Relaxed surfaces of MnV2O4 (Fd-3m)

Miller indices refer to the conventional cell with roughly a = 8.5 Å. A slab's termination, or an adsorbate's site, needn't be the most stable one. Unless it was free, the lattice is the bulk crystal's, which may come from another functional.

A (100) slab (12 Mn, 48 O and 24 V atoms, net moment 36 μB), relaxed in r2SCAN with the first 30 atoms held:
84
Lattice="8.469 0 0 0.0457 8.4689 0 0 0 27.2632" pbc="T T F"
Mn 7.442 3.19 11.514
Mn 3.231 7.425 11.514
O 2.255 2.243 12.457
O 4.175 4.153 12.469
O 6.512 6.477 12.457
O 8.433 8.387 12.469
V 6.363 0.011 12.571
V 4.257 2.129 12.571
V 2.152 4.246 12.571
V 0.046 6.363 12.571
O 4.339 0.104 12.673
O 6.26 2.014 12.684
O 0.128 4.339 12.673
O 2.048 6.249 12.684
Mn 1.072 1.067 13.627
Mn 5.33 5.301 13.627
O 6.251 0.094 14.594
O 4.339 2.016 14.594
O 2.039 4.328 14.594
O 0.128 6.25 14.594
V 4.235 0 14.688
V 6.363 2.117 14.688
V 0.023 4.234 14.688
V 2.152 6.352 14.688
O 8.387 2.219 14.781
O 6.476 4.141 14.781
O 4.175 6.453 14.781
O 2.264 8.375 14.781
Mn 3.185 3.168 15.749
Mn 7.442 7.402 15.749
Mn 6.878 7.997 7.992
O 6.643 2.016 8.203
O 4.416 8.235 8.171
O 0.195 0.097 8.348
O 8.339 4.036 8.293
O 2.379 6.526 8.286
O 1.997 1.935 8.4
V 0.082 2.153 8.483
V 6.43 4.034 8.516
O 4.513 4.375 8.469
O 6.329 6.174 8.459
V 4.241 6.322 8.482
V 2.352 8.45 8.481
Mn 1.091 5.312 9.226
Mn 5.153 1.221 9.313
O 2.007 0.083 10.38
O 0.114 1.981 10.408
V 2.122 2.144 10.387
V 4.209 4.253 10.429
O 6.278 4.335 10.393
O 4.426 6.29 10.423
V 6.418 6.372 10.448
V 0.061 8.441 10.44
O 6.528 8.434 10.446
O 2.239 4.198 10.522
O 8.436 6.462 10.512
O 4.109 2.235 10.572
O 6.458 2.212 16.704
O 2.287 6.493 16.671
O 4.211 8.399 16.713
V 2.135 0.034 16.825
V 8.471 2.064 16.796
V 6.317 4.228 16.797
V 4.308 6.372 16.832
O 0.089 0.089 16.881
O 1.979 2.027 16.882
O 8.363 4.108 16.886
O 4.344 4.328 16.882
O 6.297 6.207 16.887
Mn 1.21 5.417 17.929
Mn 5.297 1.059 17.985
O 2 0.114 18.814
V 2.268 2.01 18.823
O 4.384 6.234 18.82
V 6.279 6.495 18.826
O 0.192 1.919 18.9
V 4.121 4.259 18.855
O 6.176 4.418 18.901
V 0.07 8.335 18.854
O 4.122 2.308 19.021
O 2.184 3.998 18.997
O 8.264 6.398 19.001
O 6.586 8.347 19.02
Mn 7.894 3.642 19.125

A (111) slab (12 Mn, 48 O and 24 V atoms, net moment 32 μB), relaxed in r2SCAN:
84
Lattice="6.0046 0 0 -0.0645 10.3629 0 0 0 29.2022" pbc="T T F"
V 4.28 7.829 7.419
Mn 4.395 0.948 8.111
Mn 1.311 6.015 8.099
O 5.678 6.991 8.415
O 2.955 6.984 8.491
O 4.461 9.409 8.468
O 2.816 1.816 8.67
O 5.992 1.845 8.677
O 1.399 4.243 8.745
O 4.506 4.306 8.697
O 1.405 9.523 8.71
V 5.923 3.372 9.601
V 1.486 0.873 9.711
V 2.918 3.455 9.663
V 4.381 5.957 9.704
V 2.858 8.674 9.707
V 5.947 8.678 9.679
O 4.397 7.769 10.658
O 1.392 2.581 10.765
O 4.426 2.777 10.849
O 5.792 5.016 10.873
O 3.082 5.102 10.901
O 1.327 7.929 10.864
O 2.811 10.232 10.902
O 0.083 10.295 10.925
Mn 1.385 6.022 11.542
Mn 4.486 0.9 11.557
V 4.441 4.334 12.172
V 1.41 9.512 12.192
Mn 4.426 7.798 12.694
Mn 1.447 2.605 12.761
O 3.075 3.573 13.416
O 5.794 3.564 13.443
O 0.039 8.746 13.421
O 2.775 8.735 13.443
O 1.49 0.738 13.49
O 4.454 5.939 13.455
O 1.466 6.1 13.539
O 4.508 0.908 13.554
V 2.979 0.008 14.612
V 5.972 0.01 14.611
V 4.455 2.609 14.601
V 2.938 5.208 14.591
V 5.931 5.21 14.59
V 1.421 7.791 14.601
O 4.402 4.31 15.648
O 1.416 4.481 15.712
O 1.375 9.481 15.663
O 4.392 9.642 15.747
O 5.835 1.646 15.786
O 3.116 1.654 15.759
O 0.066 6.846 15.76
O 2.802 6.836 15.782
Mn 1.459 2.614 16.441
Mn 4.42 7.783 16.508
V 4.47 0.884 17.03
V 1.431 6.069 17.01
Mn 4.425 4.318 17.645
Mn 1.456 9.559 17.661
O 5.828 0.116 18.301
O 3.118 0.203 18.329
O 0.031 5.349 18.301
O 2.758 5.286 18.277
O 1.514 7.652 18.338
O 4.484 2.441 18.354
O 1.514 2.638 18.437
O 4.449 7.812 18.544
V 5.992 1.764 19.539
V 1.42 4.346 19.491
V -0.017 6.907 19.495
V 2.899 6.903 19.523
V 4.464 9.624 19.498
V 2.987 1.846 19.601
O 4.404 0.912 20.505
O 1.506 0.975 20.457
O 0.089 3.403 20.532
O 2.919 3.373 20.525
O 1.436 6.059 20.493
O 4.385 6.172 20.734
O 5.891 8.598 20.711
O 3.168 8.59 20.787
Mn 4.515 4.27 21.091
Mn 1.53 9.566 21.103
V 4.565 7.752 21.783

A (100) slab (6 Mn, 24 O and 12 V atoms, net moment 18 μB), relaxed in r2SCAN with the first 14 atoms held:
42
Lattice="5.9723 0 0 0 6.0046 0 0 0 26.3207" pbc="T T F"
O 2.986 0.146 11.514
O 2.986 2.855 11.526
V 1.493 1.485 11.628
V 4.479 1.485 11.628
O 0 0.116 11.73
O 0 2.824 11.742
Mn 2.986 4.483 12.684
O 1.355 1.464 13.652
O 4.617 1.464 13.652
V 0 2.97 13.745
V 0 5.972 13.745
O 1.355 4.477 13.839
O 4.617 4.477 13.839
Mn 2.986 1.457 14.806
O 0 3.228 7.418
O 0 5.756 7.392
O 2.986 3.287 7.598
V 1.421 4.492 7.644
V 4.552 4.492 7.644
O 2.986 5.858 7.587
Mn 0 1.482 8.318
V 2.986 5.999 9.387
V 2.986 2.908 9.492
O 1.658 4.507 9.533
O 4.314 4.507 9.533
O 1.622 1.446 9.597
O 4.35 1.446 9.597
Mn 0 4.487 10.642
O 0 3.152 15.719
V 1.552 4.447 15.872
V 4.421 4.447 15.872
O 2.986 3.041 16.001
O 0 5.819 15.967
O 2.986 5.836 16.004
Mn 0 1.682 16.99
V 2.986 5.946 17.921
V 2.986 2.774 17.984
O 1.703 4.361 18.013
O 4.269 4.361 18.013
O 1.638 1.366 18.137
O 4.334 1.366 18.137
Mn 0 5.247 18.147

A (311) slab (10 Mn, 40 O and 20 V atoms, net moment 29.9 μB), relaxed in r2SCAN with the first 23 atoms held:
70
Lattice="6.0046 0 0 2.9701 9.9088 0 0 0 27.3103" pbc="T T F"
V 1.485 4.954 11.839
O 6.12 6.348 12.384
O 2.824 6.353 12.374
O 1.507 1.514 12.451
O 4.498 1.435 12.62
Mn 4.483 9.455 12.798
V 3.002 2.7 13.115
V 6.005 2.7 13.115
V 7.49 7.654 13.115
Mn 4.492 5.853 13.432
O 1.507 3.965 13.609
O 4.498 3.885 13.778
O 2.855 8.96 13.845
O 6.151 8.955 13.856
V 4.52 0.445 14.391
O 3.15 1.839 14.937
O 5.859 1.844 14.926
O 7.511 6.914 15.003
O 4.498 6.834 15.172
Mn 1.513 4.946 15.35
V 4.52 3.145 15.667
V 3.002 8.099 15.667
V 6.005 8.099 15.667
O 3.061 5.894 7.125
O 4.575 0.679 7.31
O 1.534 0.634 7.509
Mn 7.264 8.801 7.889
V 6.003 1.783 8.039
V 3.072 1.65 8.085
V 4.066 6.85 8.183
O 4.466 2.97 8.423
Mn 2.045 4.859 8.398
O 1.523 2.998 8.621
O 5.751 7.841 8.611
O 2.975 8.236 8.793
V 4.529 9.531 9.229
O 2.866 1.005 9.901
O 6.185 0.989 9.857
O 4.363 5.964 9.892
O 7.404 5.882 10.042
Mn 4.528 3.962 10.156
V 1.489 2.312 10.588
V 2.907 7.206 10.597
V 5.927 7.154 10.556
Mn 4.549 0.444 10.904
O 4.504 8.456 11.015
O 2.871 3.576 11.243
O 7.45 8.387 11.204
O 6.135 3.575 11.306
Mn 1.521 1.425 15.966
O 7.571 9.387 16.164
O 5.866 4.438 16.345
O 4.54 9.348 16.252
O 3.161 4.421 16.419
V 4.483 5.818 16.949
O 5.815 7.207 17.524
O 3.151 7.323 17.509
O 4.546 2.445 17.615
O 1.442 2.366 17.755
Mn 4.778 0.462 17.954
V 4.589 8.691 18.043
V 5.939 3.778 18.204
V 2.992 3.633 18.344
Mn 7.528 6.633 18.316
O 4.501 4.891 18.695
O 1.473 4.767 18.783
O 6.07 9.736 18.824
O 0.466 0.072 18.973
V 1.955 1.207 19.134
O 2.791 2.48 19.938

A (310) slab (16 Mn, 64 O and 32 V atoms, net moment 46 μB), relaxed in r2SCAN with the first 42 atoms held:
112
Lattice="8.469 0 0 -0.0914 13.4121 0 0 0 24.7845" pbc="T T F"
V 4.235 0 10.748
O 2.218 0.119 10.689
V -0.046 6.706 10.748
O 1.957 6.85 10.676
O 6.421 6.562 10.82
O 6.159 13.294 10.807
O 4.13 1.942 11.296
O 0.036 8.659 11.291
V 2.106 2.009 11.417
Mn 3.139 5.365 11.415
V 2.06 8.715 11.417
Mn 0.981 12.065 11.418
O 0.082 2.076 11.537
O 4.084 8.771 11.543
O 6.43 4.136 12.026
O 6.168 10.868 12.013
O 1.993 3.899 12.144
V -0.023 4.018 12.085
V 4.166 10.724 12.085
O 2.164 10.579 12.157
O 8.341 5.96 12.633
O 4.248 12.677 12.628
Mn 5.284 2.671 12.755
V 6.317 6.027 12.754
Mn 7.351 9.383 12.752
V 6.272 12.733 12.754
O 4.294 6.094 12.874
O 8.296 12.789 12.88
V 0 1.33 13.422
O 2.002 1.474 13.35
V 4.189 8.036 13.422
O 2.173 8.154 13.363
O 6.467 1.185 13.494
O 6.205 7.917 13.481
O 0.082 3.283 13.964
O 4.084 9.978 13.97
V 2.106 3.339 14.09
Mn 1.027 6.689 14.092
V 2.06 10.045 14.09
Mn 3.094 13.401 14.089
O 4.13 3.395 14.217
O 0.036 10.112 14.211
O 4.552 10.773 7.146
O 8.075 3.982 7.19
O 4.417 3.497 7.487
O 8.189 10.243 7.57
V 6.315 3.552 7.687
V 6.284 10.276 7.694
Mn 4.683 12.694 7.676
Mn 7.957 5.894 7.788
O 2.094 5.479 8.034
O 2.047 12.192 8.047
V 4.003 5.321 8.149
O 6.047 5.402 8.22
V 0.135 12.114 8.265
O 6.545 12.119 8.256
O 0.196 0.603 8.57
Mn 1.065 3.788 8.58
O 3.98 7.237 8.571
Mn 3.115 10.536 8.561
V 2.08 0.541 8.802
O 4.141 0.756 8.752
O 0.074 7.472 8.761
V 2.104 7.266 8.85
V 4.243 2.654 9.35
O 6.29 2.801 9.392
O 1.976 9.216 9.434
V -0.058 9.363 9.355
O 6.279 9.51 9.376
O 2.244 2.499 9.466
Mn 7.482 1.264 10.031
O 4.272 4.558 9.978
Mn 5.14 7.949 10.037
O 8.309 11.252 10.017
V 6.312 4.736 10.148
O 8.373 4.791 10.087
V 6.27 11.426 10.141
O 4.206 11.502 10.155
O 6.261 5.525 14.713
O 1.883 11.963 14.732
O 6.363 12.223 14.73
O 2.213 5.207 14.822
V 4.262 5.362 14.785
V 8.325 12.084 14.795
O 8.364 0.666 15.353
Mn 7.356 3.953 15.421
O 4.297 7.305 15.386
Mn 5.247 10.696 15.447
V 6.334 0.711 15.534
V 6.315 7.411 15.504
O 4.247 0.835 15.576
O 8.408 7.497 15.602
O 6.463 9.237 16.005
O 6.169 2.542 16.075
O 2.233 2.819 16.135
V 4.309 2.838 16.082
O 1.879 9.476 16.07
V 8.303 9.561 16.054
Mn 1.287 1.147 16.633
Mn 2.876 7.853 16.593
O 0.05 11.34 16.614
V 2.069 11.423 16.599
O 4.058 4.645 16.657
O 0.146 4.625 16.843
V 2.147 4.733 16.758
O 4.013 11.233 16.909
V 4.207 13.035 17.017
V 8.337 6.381 17.103
O 5.962 0.002 17.327
O 6.711 6.77 17.402
O 2.382 13.234 17.44
O 1.732 6.536 17.504

A (311) slab (20 Mn, 80 O and 40 V atoms, net moment 60 μB), relaxed in r2SCAN:
140
Lattice="10.3444 0 0 -3.4481 11.5036 0 0 0 27.321" pbc="T T F"
V 1.917 8.57 7.747
O 5.31 2.008 7.938
O 5.133 4.955 7.88
O 3.471 7.559 7.883
O 2.738 10.218 7.877
O 0.139 1.595 7.97
O -1.779 7.238 8.001
O -0.856 4.367 8.142
O -2.597 10.187 8.085
Mn 6.634 6.578 8.286
Mn 8.662 1.148 8.459
V -1.212 9.012 8.515
V 1.63 0.498 8.62
V 5.807 3.471 8.624
V -0.305 6.1 8.556
Mn 5.069 0.163 8.726
V 0.776 3.269 8.71
Mn 3.457 5.713 8.733
V 4.205 9.167 8.715
O 0.558 7.994 8.862
O 2.375 2.231 9.014
O 1.507 5.159 9.062
O -0.229 10.833 9.071
O 7.546 2.53 9.291
O 5.889 8.193 9.273
O 5.151 10.839 9.267
O 7.009 5.06 9.525
V 6.871 9.919 9.82
V 8.641 4.148 9.905
O 0.924 0.093 10.431
O -1.74 9.035 10.399
O 6.014 0.356 10.546
O 0.015 3.277 10.489
O 5.243 3.291 10.453
O -0.733 5.884 10.468
O 3.496 8.93 10.507
O 4.34 6.071 10.597
Mn 3.367 2.586 10.698
Mn 1.595 8.312 10.669
V 6.837 2.1 11.112
V 0.911 4.985 11.107
V 5.13 7.83 11.11
V -0.852 10.702 11.088
V 4.22 10.715 11.069
V 6.028 5.001 11.222
Mn -0.031 1.506 11.501
Mn -1.718 7.321 11.476
O 5.913 9.611 11.574
O 7.663 3.818 11.682
O 3.414 0.884 11.81
O 8.418 0.937 11.758
O 2.486 3.992 11.836
O 1.717 6.658 11.824
O 6.749 6.735 11.823
O 0.737 9.74 11.752
V 3.433 5.743 12.348
V 1.691 11.456 12.3
O 6.107 1.68 12.917
O 4.427 7.46 12.944
O 3.398 10.604 12.898
O 0.2 4.778 13.035
O 5.113 4.863 12.971
O -1.562 10.477 13.027
O 0.9 1.817 13.215
O -0.803 7.632 13.232
Mn 6.872 9.911 13.329
Mn 8.653 4.204 13.365
V 2.563 0.752 13.64
V 7.741 0.77 13.64
V 1.724 3.651 13.66
V 6.052 6.532 13.681
V 0.885 6.55 13.681
V 0 9.403 13.66
Mn 5.139 3.098 13.956
Mn 3.472 8.895 13.992
O 2.548 5.485 14.106
O 0.803 11.174 14.089
O 8.68 2.439 14.35
O 3.248 2.524 14.286
O 1.562 8.329 14.294
O 7.685 5.622 14.404
O 6.946 8.202 14.423
O 5.917 11.346 14.377
V 0.015 1.559 14.973
V -1.691 7.35 15.021
O 1.731 0.644 15.497
O 7.044 0.567 15.498
O 0.962 3.311 15.485
O 0.034 6.419 15.511
O 6.13 3.484 15.639
O 5.375 6.365 15.563
O -0.737 9.066 15.569
O 4.432 9.194 15.747
Mn 3.48 5.796 15.82
Mn 1.718 11.485 15.845
V 7.764 2.301 16.099
V 2.537 2.317 16.214
V 6.955 5.202 16.209
V 0.852 8.104 16.233
V 5.214 10.976 16.211
V 6.125 8.09 16.252
Mn 0.081 4.716 16.623
O 9.453 1.231 16.724
Mn -1.595 10.494 16.652
O 3.433 4.025 16.832
O 7.778 6.946 16.775
O 6.849 9.876 16.814
O 4.181 1.418 16.853
O 8.549 4.011 16.868
O 2.524 7.209 16.89
O 1.74 9.771 16.922
V 5.151 3.154 17.416
V 3.474 8.887 17.501
O 6.783 2.242 17.796
O 6.246 4.772 18.03
O 4.456 10.613 18.048
O 5.194 7.966 18.054
O 1.941 2.143 18.259
O 1.073 5.072 18.307
O 0.229 7.973 18.25
O -0.558 10.811 18.458
Mn -0.009 1.589 18.587
V 2.672 4.033 18.611
Mn -1.62 7.139 18.595
V 6.139 9.639 18.606
V 7.985 3.831 18.697
V 1.818 6.804 18.701
V 3.753 1.202 18.765
V 1.212 9.794 18.806
Mn 5.131 6.154 18.862
Mn 7.159 0.724 19.035
O 4.304 2.935 19.179
O 2.597 8.619 19.236
O 5.227 0.064 19.32
O 8.66 2.348 19.441
O 8.483 5.294 19.383
O 3.309 5.708 19.351
O 7.606 8.587 19.444
O 6.874 11.247 19.438
V -1.917 10.235 19.574
